Relaxed structures: Fm-3m SrCl2(111) on R-3m TlBiS2(0001)

3 cells of SrCl2(111) on 4 of TlBiS2(0001), with [11-2] along [1-210]; the film is strained by −3.8% and −3.8% in the plane and +5.4% along its normal. The learned potential PET-MAD placed the film on the substrate, for up to three pairs of terminations. DFT then relaxed up to 6 Å on each side of the interface, with the rest of the substrate held and the rest of the film rigid, and the same atoms of each slab alone.

The interface (12 Bi, 30 Cl, 24 S, 15 Sr and 12 Tl atoms), relaxed in r2SCAN+rVV10:
93
Lattice="-8.201 0 0 4.1005 -7.1023 0 0 0 57.6" pbc="T T F"
Tl -2.105 -3.583 7.001
Tl -4.155 -0.032 7.001
S -0.07 -4.772 8.842
S -2.12 -1.221 8.842
S -4.048 -4.698 8.896
S -6.098 -1.146 8.896
Bi -2.069 -5.924 10.429
Bi 2.037 -5.92 10.438
Bi -4.119 -2.373 10.429
Bi -0.014 -2.369 10.438
S 0.065 -7.059 12.021
S 1.984 -3.586 11.984
S -1.985 -3.508 12.021
S -0.066 -0.035 11.984
Tl -4.101 -4.735 14.118
Tl 0 -4.735 14.118
Tl -6.151 -1.184 14.118
Tl -2.05 -1.184 14.118
S -2.05 -5.919 16.224
S 2.05 -5.919 16.224
S -4.101 -2.367 16.224
S 0 -2.367 16.224
Bi -2.05 -3.551 17.793
Bi 2.05 -3.551 17.793
Bi -4.101 0 17.793
Bi 0 0 17.793
S -4.101 -4.735 19.363
S 0 -4.735 19.363
S -6.151 -1.184 19.363
S -2.05 -1.184 19.363
Tl -2.05 -5.919 21.469
Tl 2.05 -5.919 21.469
Tl -4.101 -2.367 21.469
Tl 0 -2.367 21.469
S -4.033 -7.097 23.631
S -2.084 -3.583 23.588
S -6.11 -3.55 23.594
S -4.133 -0.048 23.595
Bi -4.09 -4.732 25.147
Bi -6.136 -1.186 25.134
Bi 0.025 -4.732 25.16
Bi -2.029 -1.189 25.215
S -2.025 -5.922 26.71
S 2.023 -5.945 26.711
S -0.031 -2.413 26.721
S -4.012 -2.356 26.813
Tl 0.016 -7.003 28.513
Tl -1.941 -3.609 28.5
Cl -3.229 -6.643 31.143
Cl 0.892 -4.264 31.152
Cl -3.243 -1.882 31.261
Sr -1.854 -4.284 32.339
Sr 2.255 -6.612 32.381
Sr -5.986 -1.893 32.379
Cl -0.496 -6.622 33.478
Cl -4.588 -4.262 33.48
Cl -0.501 -1.905 33.476
Cl 2.239 -6.633 35.476
Cl -1.862 -4.265 35.48
Cl -5.964 -1.897 35.475
Sr -0.495 -6.632 36.58
Sr -4.596 -4.265 36.58
Sr -0.495 -1.897 36.58
Cl -3.229 -6.633 37.685
Cl 0.871 -4.265 37.685
Cl -3.229 -1.898 37.685
Cl -0.495 -6.633 39.712
Cl -4.596 -4.265 39.712
Cl -0.496 -1.898 39.712
Sr -3.229 -6.632 40.818
Sr 0.872 -4.265 40.818
Sr -3.229 -1.897 40.818
Cl 2.238 -6.633 41.923
Cl -1.863 -4.265 41.923
Cl -5.963 -1.898 41.923
Cl -3.229 -6.633 43.95
Cl 0.871 -4.265 43.95
Cl -3.229 -1.898 43.95
Sr 2.238 -6.632 45.056
Sr -1.862 -4.265 45.056
Sr -5.963 -1.897 45.056
Cl -0.495 -6.632 46.163
Cl -4.596 -4.265 46.163
Cl -0.495 -1.897 46.163
Cl 2.237 -6.634 48.167
Cl -1.863 -4.266 48.167
Cl -5.964 -1.899 48.167
Sr -0.496 -6.634 49.279
Sr -4.597 -4.266 49.279
Sr -0.496 -1.899 49.279
Cl -3.228 -6.632 50.492
Cl 0.872 -4.264 50.492
Cl -3.228 -1.897 50.492

The strained slab of Fm-3m SrCl2(111) alone (30 Cl and 15 Sr atoms), relaxed in r2SCAN+rVV10:
45
Lattice="-8.201 0 0 4.1005 -7.1023 0 0 0 33.6" pbc="T T F"
Cl -3.23 -6.65 7.124
Cl 0.871 -4.283 7.124
Cl -3.23 -1.915 7.124
Sr 2.237 -6.65 8.34
Sr -1.864 -4.283 8.34
Sr -5.964 -1.915 8.34
Cl -0.497 -6.65 9.449
Cl -4.597 -4.283 9.449
Cl -0.497 -1.915 9.449
Cl 2.237 -6.65 11.459
Cl -1.864 -4.283 11.459
Cl -5.964 -1.915 11.459
Sr -0.497 -6.65 12.563
Sr -4.597 -4.283 12.563
Sr -0.496 -1.915 12.563
Cl -3.231 -6.651 13.668
Cl 0.87 -4.283 13.668
Cl -3.231 -1.916 13.668
Cl -0.497 -6.651 15.696
Cl -4.597 -4.283 15.696
Cl -0.497 -1.916 15.696
Sr -3.23 -6.65 16.801
Sr 0.87 -4.283 16.801
Sr -3.23 -1.915 16.801
Cl 2.237 -6.651 17.906
Cl -1.864 -4.283 17.906
Cl -5.964 -1.916 17.906
Cl -3.23 -6.651 19.934
Cl 0.87 -4.283 19.934
Cl -3.23 -1.916 19.934
Sr 2.237 -6.65 21.039
Sr -1.863 -4.283 21.039
Sr -5.964 -1.915 21.039
Cl -0.497 -6.65 22.146
Cl -4.597 -4.283 22.146
Cl -0.496 -1.915 22.146
Cl 2.236 -6.652 24.15
Cl -1.864 -4.284 24.15
Cl -5.965 -1.917 24.15
Sr -0.497 -6.652 25.262
Sr -4.598 -4.284 25.262
Sr -0.497 -1.917 25.262
Cl -3.23 -6.65 26.476
Cl 0.871 -4.282 26.476
Cl -3.23 -1.915 26.476
